Relaxed surfaces of NdMg5Ni (Cmcm)

Miller indices refer to the conventional cell with roughly a = 4.5 Å, b = 9.9 Å, c = 13.6 Å. A slab's termination, or an adsorbate's site, needn't be the most stable one. Unless it was free, the lattice is the bulk crystal's, which may come from another functional.

A (130) slab (50 Mg, 10 Nd and 10 Ni atoms), relaxed in PBEsol:
70
Lattice="8.3051 0 0 0 13.6505 0 0 0 28.6552" pbc="T T F"
Nd 4.329 10.238 8.24
Mg 1.899 7.721 8.677
Mg 7.382 8.74 8.663
Mg 7.382 11.736 8.663
Mg 1.899 12.755 8.677
Mg 4.849 0.071 8.922
Mg 4.849 6.754 8.922
Ni 1.901 10.238 9.056
Mg 7.78 1.12 9.213
Mg 7.78 5.705 9.213
Mg 2.323 1.951 9.473
Mg 2.323 4.874 9.473
Nd 5.431 3.413 10
Ni 0.1 3.413 10.363
Ni 5.863 10.238 10.395
Mg 3.489 8.808 11.041
Mg 3.489 11.668 11.041
Nd 0.514 10.238 11.152
Mg 6.422 7.847 11.398
Mg 6.422 12.629 11.398
Mg 1.124 0.032 11.664
Mg 1.124 6.794 11.664
Mg 4.142 1.014 11.898
Mg 4.142 5.812 11.898
Mg 7.114 1.925 12.228
Mg 7.114 4.9 12.228
Nd 1.796 3.413 12.508
Ni 4.881 3.413 12.821
Ni 2.238 10.238 13.226
Nd 5.231 10.238 13.458
Mg 8.245 8.719 13.916
Mg 8.245 11.756 13.916
Mg 2.893 7.858 13.981
Mg 2.893 12.618 13.981
Mg 5.903 0 14.328
Mg 5.903 6.825 14.328
Mg 0.608 1.032 14.674
Mg 3.561 1.894 14.739
Mg 3.561 4.931 14.739
Mg 0.608 5.793 14.674
Nd 6.575 3.413 15.197
Ni 1.263 3.413 15.429
Ni 6.925 10.238 15.835
Nd 1.705 10.238 16.148
Mg 4.692 8.75 16.427
Mg 4.692 11.726 16.427
Mg 7.664 7.839 16.757
Mg 7.664 12.637 16.757
Mg 2.377 6.857 16.991
Mg 2.377 13.619 16.991
Mg 5.384 1.022 17.257
Mg 5.384 5.803 17.257
Nd 2.987 3.413 17.503
Mg 0.012 1.982 17.614
Mg 0.012 4.843 17.614
Ni 5.943 3.413 18.26
Ni 3.401 10.238 18.292
Nd 6.375 10.238 18.655
Mg 1.178 8.776 19.182
Mg 1.178 11.7 19.182
Mg 4.025 7.945 19.443
Mg 4.025 12.531 19.443
Ni 1.6 3.413 19.599
Mg 6.956 6.897 19.733
Mg 6.956 13.579 19.733
Mg 1.602 0.895 19.978
Mg 4.424 1.914 19.992
Mg 4.424 4.911 19.992
Mg 1.602 5.93 19.978
Nd 7.477 3.413 20.415

A (010) slab (30 Mg, 6 Nd and 6 Ni atoms), relaxed in PBEsol:
42
Lattice="4.4454 0 0 0 13.6505 0 0 0 30.373" pbc="T T F"
Mg 0 6.889 7.866
Mg 2.223 4.872 8.731
Mg 2.223 1.961 8.776
Nd 0 10.236 8.948
Ni 0 3.449 9.666
Mg 2.223 7.866 9.786
Mg 2.223 12.632 9.768
Mg 0 0.988 10.607
Mg 0 5.82 10.727
Ni 2.223 10.252 10.809
Nd 2.223 3.408 11.617
Mg 0 8.753 11.736
Mg 0 11.732 11.739
Mg 2.223 6.808 12.747
Mg 2.223 13.643 12.707
Mg 0 1.916 13.699
Mg 0 4.872 13.714
Nd 2.223 10.226 13.787
Ni 2.223 3.393 14.462
Mg 0 7.854 14.737
Mg 0 12.586 14.728
Mg 2.223 1.029 15.636
Mg 2.223 5.76 15.645
Ni 0 10.218 15.911
Nd 0 3.401 16.586
Mg 2.223 8.741 16.674
Mg 2.223 11.697 16.659
Mg 0 13.633 17.626
Mg 0 6.818 17.666
Mg 2.223 1.928 18.637
Mg 2.223 4.906 18.634
Nd 0 10.233 18.756
Ni 0 3.427 19.564
Mg 2.223 12.645 19.646
Mg 2.223 7.813 19.766
Mg 0 1.041 20.587
Mg 0 5.807 20.605
Ni 2.223 10.274 20.707
Nd 2.223 3.411 21.425
Mg 0 8.786 21.597
Mg 0 11.698 21.642
Mg 2.223 0.064 22.507

A (100) slab (50 Mg, 10 Nd and 10 Ni atoms), relaxed in PBEsol:
70
Lattice="9.902 0 0 0 13.6505 0 0 0 24.4107" pbc="T T F"
Mg 7.06 1.128 7.713
Mg 7.06 5.697 7.713
Mg 2.842 7.953 7.713
Mg 2.842 12.523 7.713
Mg 0 0 7.81
Mg 3.962 1.851 7.785
Mg 3.962 4.974 7.785
Mg 0 6.825 7.81
Mg 5.94 8.676 7.785
Mg 5.94 11.799 7.785
Nd 0.947 3.413 7.929
Nd 8.955 10.238 7.929
Ni 8.209 3.413 8.215
Ni 1.693 10.238 8.215
Ni 3.135 3.413 9.888
Nd 6.039 3.413 9.932
Nd 3.863 10.238 9.932
Ni 6.767 10.238 9.888
Mg 4.951 0 9.957
Mg 2.036 1.036 10.003
Mg 2.036 5.789 10.003
Mg 4.951 6.825 9.957
Mg 7.866 7.861 10.003
Mg 7.866 12.614 10.003
Mg 8.938 1.891 10.119
Mg 8.938 4.934 10.119
Mg 0.964 8.716 10.119
Mg 0.964 11.759 10.119
Mg 0 0 12.205
Mg 6.929 1.025 12.205
Mg 4.005 1.938 12.205
Nd 1.152 3.413 12.205
Ni 8.103 3.413 12.205
Mg 4.005 4.888 12.205
Mg 6.929 5.801 12.205
Mg 0 6.825 12.205
Mg 2.973 7.85 12.205
Mg 5.897 8.763 12.205
Ni 1.799 10.238 12.205
Nd 8.75 10.238 12.205
Mg 5.897 11.713 12.205
Mg 2.973 12.626 12.205
Mg 8.938 1.891 14.292
Mg 8.938 4.934 14.292
Mg 0.964 8.716 14.292
Mg 0.964 11.759 14.292
Mg 2.036 1.036 14.408
Mg 2.036 5.789 14.408
Mg 7.866 7.861 14.408
Mg 7.866 12.614 14.408
Mg 4.951 0 14.454
Ni 3.135 3.413 14.523
Nd 6.039 3.413 14.479
Mg 4.951 6.825 14.454
Nd 3.863 10.238 14.479
Ni 6.767 10.238 14.523
Ni 8.209 3.413 16.195
Ni 1.693 10.238 16.195
Nd 0.947 3.413 16.482
Nd 8.955 10.238 16.482
Mg 0 0 16.601
Mg 3.962 1.851 16.626
Mg 3.962 4.974 16.626
Mg 0 6.825 16.601
Mg 5.94 8.676 16.626
Mg 5.94 11.799 16.626
Mg 7.06 1.128 16.698
Mg 7.06 5.697 16.698
Mg 2.842 7.953 16.698
Mg 2.842 12.523 16.698

A (001) slab (20 Mg, 4 Nd and 4 Ni atoms), relaxed in PBEsol:
28
Lattice="5.427 0 0 1.7858 8.1109 0 0 0 29.1705" pbc="T T F"
Mg 0.202 0.055 7.942
Mg 4.675 6.829 8.826
Mg 0.838 2.951 8.855
Mg 3.563 1.669 9.594
Mg 1.885 5.63 9.656
Nd 0.964 0.436 11.102
Ni 2.023 3.357 11.142
Nd 4.616 4.508 11.213
Ni 5.657 7.382 11.221
Mg 3.612 1.627 12.596
Mg 1.825 5.681 12.644
Mg 0.962 2.845 13.529
Mg 4.547 6.935 13.553
Mg 5.402 0.02 14.564
Mg 3.631 4.036 14.607
Mg 2.645 1.21 15.642
Mg 6.272 5.232 15.618
Mg 3.568 6.486 16.527
Mg 5.422 2.428 16.574
Ni 5.162 4.784 17.95
Ni 1.583 0.699 18.029
Nd 6.203 7.658 17.958
Nd 2.642 3.62 18.069
Mg 3.507 6.536 19.515
Mg 5.47 2.386 19.576
Mg 2.768 1.105 20.316
Mg 6.144 5.338 20.345
Mg 3.405 4 21.228

A (021) slab (30 Mg, 6 Nd and 6 Ni atoms), relaxed in PBEsol with the first 14 atoms held:
42
Lattice="4.4454 0 0 2.2227 14.5206 0 0 0 28.0591" pbc="T T F"
Nd 4.445 13.37 12.414
Mg 4.445 1.402 12.513
Mg 2.223 3.662 12.604
Mg 4.445 9.792 12.558
Nd 4.445 6.215 12.702
Mg 2.223 8.301 14.127
Mg 2.223 11.475 14.126
Ni 2.223 14.102 14.43
Mg 2.223 1.226 14.638
Mg 4.445 3.376 14.886
Mg 2.223 5.526 15.133
Ni 4.445 7.172 15.341
Mg 4.445 9.798 15.645
Mg 4.445 12.972 15.644
Mg 4.446 14.335 7.825
Mg 2.223 8.098 7.9
Nd 2.224 11.748 7.862
Mg 4.446 1.967 8.011
Nd 2.223 4.555 8.231
Mg 4.446 9.789 9.415
Mg 4.446 6.644 9.473
Ni 4.446 12.401 9.597
Mg 2.223 14.068 9.992
Mg 2.223 1.686 10.265
Mg 4.446 3.843 10.492
Ni 2.223 5.505 10.688
Mg 2.223 8.139 10.996
Mg 2.222 11.276 10.99
Nd 4.445 0.574 17.105
Mg 2.222 3.154 17.19
Mg 4.446 5.341 17.269
Nd 2.223 7.878 17.296
Mg 2.224 11.445 17.261
Ni 2.225 1.202 18.905
Mg 4.446 10.008 18.856
Mg 4.445 13.104 18.866
Mg 4.444 2.935 19.366
Mg 2.222 5.267 19.507
Ni 2.222 8.81 19.641
Mg 4.445 7.366 19.914
Mg 4.446 0.117 20.235
Mg 2.224 11.397 20.343

A (131) slab (50 Mg, 10 Nd and 10 Ni atoms), relaxed in PBEsol with the first 22 atoms held:
70
Lattice="8.3051 0 0 3.5691 13.9054 0 0 0 28.0147" pbc="T T F"
Mg 2.898 10.918 11.938
Mg 5.903 11.885 12.45
Mg 8.908 12.852 12.963
Ni 6.93 8.272 13.157
Mg 3.542 13.682 13.359
Nd 9.992 8.196 13.547
Mg 7.634 5.769 13.637
Mg 4.694 6.686 13.581
Mg 2.334 4.68 13.751
Mg 8.279 2.674 13.921
Mg 5.339 3.591 13.865
Nd 2.98 1.164 13.955
Mg 4.694 9.584 14.143
Ni 6.043 1.088 14.345
Mg 7.634 10.413 14.539
Mg 10.639 11.38 15.052
Mg 5.339 12.347 15.564
Ni 3.36 7.767 15.759
Mg 8.279 13.177 15.96
Nd 6.423 7.691 16.148
Mg 4.065 5.264 16.239
Mg 9.43 6.181 16.182
Mg 7.657 13.872 7.779
Mg 6.933 0.678 8.232
Mg 6.416 6.62 8.398
Mg 3.525 7.643 8.361
Nd 8.643 9.194 8.408
Mg 4.09 4.508 8.514
Mg 9.4 5.61 8.455
Ni 5.823 9.121 8.531
Mg 6.952 3.627 8.61
Nd 1.78 2.126 8.931
Mg 3.542 10.589 8.866
Ni 4.783 2.039 9.185
Mg 6.403 11.515 9.291
Mg 9.43 12.289 9.82
Mg 4.137 13.322 10.346
Ni 10.401 8.813 10.43
Mg 3.563 0.253 10.787
Mg 2.845 6.261 11.009
Mg 8.233 7.174 10.97
Nd 5.247 8.687 10.981
Mg 5.858 5.144 11.118
Mg 8.865 4.113 11.239
Mg 3.554 3.177 11.322
Nd 6.551 1.659 11.383
Mg 8.236 10.088 11.551
Ni 1.308 1.606 11.673
Mg 7.1 4.217 16.384
Nd 7.707 0.678 16.527
Mg 4.72 2.196 16.53
Mg 1.802 3.1 16.483
Mg 9.423 9.095 16.725
Ni 2.549 0.557 17.071
Mg 4.097 9.929 17.118
Mg 7.09 10.917 17.709
Mg 10.093 11.762 18.159
Ni 8.122 7.325 18.306
Nd 2.887 7.242 18.608
Mg 4.691 12.668 18.644
Mg 5.991 5.704 18.885
Ni 7.15 0.204 19.007
Mg 3.55 3.743 19.033
Mg 8.86 4.858 18.968
Nd 4.313 0.158 19.094
Mg 1.129 1.713 19.139
Mg 6.547 2.711 19.098
Mg 5.957 8.634 19.377
Mg 8.871 9.344 19.78
Mg 3.472 10.195 20.183

A (011) slab (30 Mg, 6 Nd and 6 Ni atoms), relaxed in PBEsol:
42
Lattice="4.4454 0 0 0 16.8638 0 0 0 27.7121" pbc="T T F"
Mg 0 13.37 7.915
Mg 2.223 6.176 8.039
Nd 0 3.704 8.765
Mg 2.223 15.24 8.933
Ni 2.223 12.689 9.366
Mg 0 10.908 9.452
Mg 2.223 8.772 9.836
Mg 0 0.309 9.868
Mg 0 6.643 10.075
Ni 2.223 4.822 10.229
Mg 2.223 2.285 10.833
Nd 0 13.802 11.013
Mg 2.223 11.311 11.606
Mg 0 4.2 11.885
Mg 2.223 16.198 11.875
Mg 0 9.086 12.05
Nd 2.223 6.594 12.651
Mg 0 1.169 12.873
Ni 0 15.446 13.353
Mg 2.223 13.78 13.576
Mg 2.223 3.197 13.856
Mg 0 11.628 13.856
Mg 2.223 9.477 14.136
Ni 0 7.811 14.359
Mg 0 5.224 14.839
Nd 2.223 16.663 15.061
Mg 0 14.171 15.663
Mg 0 2.193 15.828
Mg 2.223 7.059 15.837
Mg 2.223 11.946 16.106
Nd 0 9.455 16.699
Mg 2.223 4.108 16.879
Ni 2.223 1.571 17.483
Mg 0 16.614 17.637
Mg 0 6.085 17.844
Mg 2.223 14.485 17.876
Ni 2.223 10.568 18.346
Mg 0 12.349 18.26
Mg 2.223 8.017 18.78
Nd 0 2.689 18.947
Mg 2.223 0.217 19.673
Mg 0 9.887 19.797

A (132) slab (50 Mg, 10 Nd and 10 Ni atoms), relaxed in PBEsol:
70
Lattice="8.3051 0 0 -1.1669 14.6434 0 0 0 27.8277" pbc="T T F"
Mg 1.855 9.358 8.217
Mg 1.075 12.428 8.154
Mg 6.886 10.176 8.357
Mg 3.346 1.247 8.572
Nd 5.452 14.476 8.712
Mg 0.485 2.392 8.788
Mg 5.786 3.365 8.812
Mg 2.839 4.487 8.964
Mg -0.06 5.478 9.12
Ni -0.013 14.542 9.229
Nd 5.073 7.062 9.442
Ni 2.239 6.998 9.487
Mg 4.097 11.501 9.521
Mg -0.066 8.185 10.226
Mg 7.126 12.402 10.303
Mg 2.897 9.009 10.943
Nd 1.827 13.682 11.068
Mg 5.287 1.442 11.279
Mg 2.279 2.454 11.338
Ni 4.853 13.509 11.268
Mg 8.222 0.54 11.37
Ni 6.822 6.209 11.417
Mg 5.901 9.821 11.437
Mg 7.56 3.618 11.488
Mg 4.66 4.523 11.573
Nd 1.692 5.955 11.906
Mg 0.608 10.69 12.058
Mg 3.558 11.459 12.631
Mg 4.675 7.271 12.734
Mg 7.633 8.016 13.233
Nd 6.574 12.691 13.539
Mg 3.571 14.244 13.729
Ni 1.283 12.579 13.794
Mg 1.789 0.479 13.896
Mg 7.07 1.567 13.914
Mg 4.046 2.654 13.931
Mg 2.334 8.888 13.914
Ni 3.385 5.198 14.034
Mg 1.097 3.533 14.099
Nd 6.399 5.085 14.288
Mg 5.339 9.76 14.595
Mg -0.007 10.505 15.094
Mg 1.11 6.318 15.197
Mg 4.059 7.087 15.77
Nd 2.976 11.822 15.921
Mg 0.008 13.253 16.255
Mg 5.413 14.159 16.339
Mg 7.072 7.955 16.391
Ni 6.151 11.568 16.41
Mg 3.555 0.679 16.49
Mg 0.548 1.692 16.548
Mg 5.918 2.593 16.457
Ni -0.185 4.267 16.56
Nd 2.84 4.094 16.76
Mg 1.771 8.768 16.885
Mg 5.847 5.375 17.525
Mg 4.734 9.592 17.601
Mg 0.571 6.276 18.306
Ni 2.429 10.779 18.341
Nd -0.405 10.714 18.386
Ni 4.681 3.234 18.599
Mg 4.728 12.299 18.708
Mg 1.829 13.289 18.863
Mg 5.349 0.741 19.039
Mg -1.118 14.411 19.015
Nd 7.521 3.3 19.116
Mg 2.489 1.886 19.256
Mg 6.087 7.6 19.47
Mg 2.813 8.419 19.611
Mg 3.593 5.348 19.674

A (131) slab (100 Mg, 20 Nd and 20 Ni atoms), relaxed in PBEsol:
140
Lattice="14.3561 0 0 -4.1295 16.0888 0 0 0 28.5274" pbc="T T F"
Mg 0.151 0.04 7.84
Mg -2.442 13.526 8.233
Mg -0.368 5.455 8.315
Mg 1.055 2.833 8.656
Mg -1.061 10.923 8.735
Nd 9.692 3.339 8.905
Mg 6.623 4.86 8.914
Mg 6.893 7.903 8.883
Nd 7.599 11.395 8.925
Mg 4.575 12.92 8.928
Mg 4.83 15.96 8.883
Mg 6.398 1.713 8.961
Mg 3.984 6.585 9.038
Mg 4.334 9.766 8.976
Ni 6.851 14.123 9.034
Mg 1.937 14.63 9.034
Mg 3.869 3.6 9.13
Ni 8.902 6.028 9.085
Mg 1.808 11.638 9.122
Nd 3.167 0.189 9.396
Mg 11.811 0.593 9.371
Mg 9.743 8.619 9.378
Nd 1.119 8.246 9.473
Ni 1.785 5.272 9.73
Ni -0.274 13.324 9.71
Mg 11.376 6.091 9.807
Mg 9.279 14.109 9.882
Mg 12.918 3.351 10.312
Mg 10.798 11.405 10.298
Mg 0.265 0.695 10.899
Ni 9.723 1.545 10.941
Mg -1.813 8.741 10.852
Ni 7.651 9.597 10.945
Mg -0.249 6.051 11.322
Mg -2.322 14.105 11.297
Mg 7.443 0.184 11.524
Mg 7.615 3.252 11.462
Nd 8.324 6.511 11.518
Mg 5.375 8.229 11.526
Mg 5.539 11.294 11.488
Nd 6.259 14.547 11.514
Mg 5.041 5.038 11.631
Mg 2.975 13.084 11.628
Mg 4.798 1.859 11.734
Mg 2.744 9.912 11.759
Mg 0.495 14.833 11.833
Nd 1.849 3.488 11.912
Mg 2.57 6.773 11.859
Nd -0.214 11.544 11.884
Mg 10.448 3.98 12.043
Mg 8.371 12.021 12.074
Ni 2.558 0.523 12.226
Ni 0.492 8.559 12.202
Mg 11.96 1.31 12.423
Mg 9.895 9.358 12.415
Mg 11.612 6.69 12.989
Mg 9.551 14.725 13.019
Mg 11.199 12.039 13.448
Mg 13.26 3.984 13.471
Ni 8.377 4.753 13.713
Ni 6.309 12.808 13.735
Mg 0.458 1.337 13.874
Mg -1.604 9.384 13.858
Nd 9.044 1.805 14.01
Nd 6.981 9.841 14.024
Mg 6.102 3.478 14.13
Mg 6.234 6.552 14.102
Mg 4.175 14.592 14.103
Mg 4.039 11.523 14.15
Mg 5.797 0.282 14.253
Mg 3.742 8.331 14.275
Mg 3.304 2.061 14.425
Mg 3.436 5.135 14.398
Mg 1.234 10.11 14.424
Mg 1.369 13.179 14.377
Nd 0.495 6.808 14.518
Nd -1.572 14.861 14.503
Mg 9.08 7.276 14.654
Mg 7.013 15.318 14.669
Ni 1.162 3.86 14.815
Ni -0.9 11.893 14.792
Mg 10.634 4.629 15.056
Mg 8.566 12.663 15.079
Mg 12.282 1.923 15.538
Mg 10.214 9.977 15.508
Mg 11.935 7.303 16.105
Mg 9.87 15.343 16.113
Ni 9.046 0.054 16.325
Ni 6.981 8.09 16.301
Mg -0.91 4.633 16.485
Mg -2.962 12.681 16.454
Nd 7.689 5.125 16.616
Nd 5.622 13.158 16.643
Mg 6.968 1.84 16.668
Mg 4.914 9.869 16.694
Mg 4.74 6.754 16.794
Mg 2.665 14.79 16.769
Mg 4.497 3.575 16.896
Mg 2.434 11.617 16.899
Mg 4.164 0.384 17.002
Nd 1.214 2.102 17.009
Mg 2.095 8.429 17.004
Nd -0.85 10.155 17.013
Mg -0.13 13.408 17.039
Mg 1.924 5.361 17.065
Mg 9.788 2.562 17.205
Mg 7.731 10.597 17.231
Ni -0.185 7.068 17.587
Mg 9.274 7.918 17.628
Ni -2.243 15.105 17.582
Mg 7.222 15.961 17.675
Mg 10.977 5.262 18.216
Mg 8.967 13.297 18.229
Mg 10.486 10.593 18.646
Mg 12.518 2.522 18.721
Ni 7.754 3.342 18.798
Ni 5.683 11.378 18.818
Nd 8.42 0.367 19.054
Nd 6.372 8.424 19.132
Mg 10.022 16.083 19.149
Mg 12.084 8.02 19.156
Ni 0.636 2.585 19.443
Mg 5.669 5.013 19.397
Mg 3.601 13.064 19.406
Mg 5.555 2.028 19.489
Mg 3.472 10.072 19.494
Ni -1.443 10.578 19.493
Mg 2.645 0.71 19.644
Mg 2.916 3.753 19.614
Nd -0.154 5.274 19.622
Mg 3.141 6.9 19.566
Mg 0.579 8.742 19.644
Mg 0.834 11.782 19.6
Nd -2.19 13.307 19.603
Mg 1.075 14.936 19.551
Mg 6.47 13.779 19.793
Mg 8.483 5.78 19.872
Mg 9.906 3.158 20.213
Mg 7.851 11.175 20.295
Mg 9.387 8.573 20.688
